Relaxed crystal structures

RbAg7S4 (P4/n), relaxed in r2SCAN:
{"group": "P4/n", "origin": 2, "cell": {"a": 11.069, "c": 8.408}, "sites": [["Rb", "2c", 0.25, 0.25, 0.1214], ["Rb", "2c", 0.25, 0.25, 0.6217], ["Ag", "4d", 0, 0, 0], ["Ag", "8g", 0.0218, 0.5361, 0.6617], ["Ag", "8g", 0.1089, 0.7083, 0.3836], ["Ag", "8g", 0.1138, 0.7295, 0.8782], ["S", "8g", 0.0005, 0.1982, 0.3747], ["S", "8g", 0.0041, 0.8062, 0.1335]]}

Ag9Au7S8 (R-3m), relaxed in r2SCAN:
{"group": "R-3m", "cell": {"a": 13.75, "c": 9.057}, "sites": [["Au", "3a", 0, 0, 0], ["Au", "18h", 0.9075, 0.0925, 0.3373], ["Ag", "9e", 0.5, 0, 0], ["Ag", "18g", 0.3648, 0, 0.5], ["S", "6c", 0, 0, 0.2557], ["S", "18h", 0.8139, 0.1861, 0.4044]]}

Ag3AuS2 (I4132), relaxed in r2SCAN:
{"group": "I4_132", "cell": {"a": 9.774}, "sites": [["Au", "8a", 0.125, 0.125, 0.125], ["Ag", "24f", 0.3838, 0, 0.25], ["S", "16e", 0.2639, 0.2639, 0.2639]]}

AgAuS (Fddd), relaxed in r2SCAN:
{"group": "Fddd", "origin": 2, "cell": {"a": 9.518, "b": 10.09, "c": 10.537}, "sites": [["Au", "16c", 0, 0, 0], ["Ag", "16g", 0.125, 0.125, 0.4687], ["S", "16e", 0.8487, 0.125, 0.125]]}

AgAuS (Cmcm), relaxed in r2SCAN:
{"group": "Cmcm", "cell": {"a": 4.953, "b": 6.788, "c": 7.46}, "sites": [["Ag", "4c", 0, 0.3694, 0.25], ["Au", "4a", 0, 0, 0], ["S", "4c", 0, 0.7946, 0.25]]}

AgAuS (C2/m), relaxed in r2SCAN:
{"group": "C2/m", "cell": {"a": 9.95, "b": 13.82, "c": 8.531, "beta": 122.23}, "sites": [["Au", "2a", 0, 0, 0], ["Au", "2b", 0, 0.5, 0], ["Au", "4i", 0.2413, 0, 0.5247], ["Au", "8j", 0.3818, 0.1387, 0.2505], ["Ag", "4f", 0.25, 0.25, 0.5], ["Ag", "4h", 0, 0.136, 0.5], ["Ag", "8j", 0.6799, 0.1847, 0.1325], ["S", "4i", 0.2544, 0, 0.2606], ["S", "4i", 0.2247, 0, 0.7849], ["S", "8j", 0.4939, 0.2784, 0.2196]]}

AgAuS (C2/m), relaxed in PBEsol:
{"group": "C2/m", "cell": {"a": 9.726, "b": 13.489, "c": 8.349, "beta": 122.08}, "sites": [["Au", "2a", 0, 0, 0], ["Au", "2b", 0, 0.5, 0], ["Au", "4i", 0.246, 0, 0.53], ["Au", "8j", 0.3912, 0.1421, 0.2514], ["Ag", "4f", 0.25, 0.25, 0.5], ["Ag", "4h", 0, 0.1371, 0.5], ["Ag", "8j", 0.6812, 0.1843, 0.1342], ["S", "4i", 0.262, 0, 0.2626], ["S", "4i", 0.2179, 0, 0.7883], ["S", "8j", 0.4975, 0.2873, 0.2129]]}

Ag5Au3S4 (R-3m), relaxed in r2SCAN:
{"group": "R-3m", "cell": {"a": 13.5, "c": 9.287}, "sites": [["Ag", "3a", 0, 0, 0], ["Au", "18h", 0.9059, 0.0941, 0.3445], ["Ag", "9e", 0.5, 0, 0], ["Ag", "18g", 0.3688, 0, 0.5], ["S", "6c", 0, 0, 0.2631], ["S", "18h", 0.8103, 0.1897, 0.4113]]}

Ag5Cu3S4 (R-3m), relaxed in r2SCAN:
{"group": "R-3m", "cell": {"a": 13.08, "c": 9.225}, "sites": [["Ag", "3a", 0, 0, 0], ["Cu", "18h", 0.9105, 0.0895, 0.3484], ["Ag", "9e", 0.5, 0, 0], ["Ag", "18g", 0.3807, 0, 0.5], ["S", "6c", 0, 0, 0.2668], ["S", "18h", 0.8188, 0.1812, 0.4066]]}
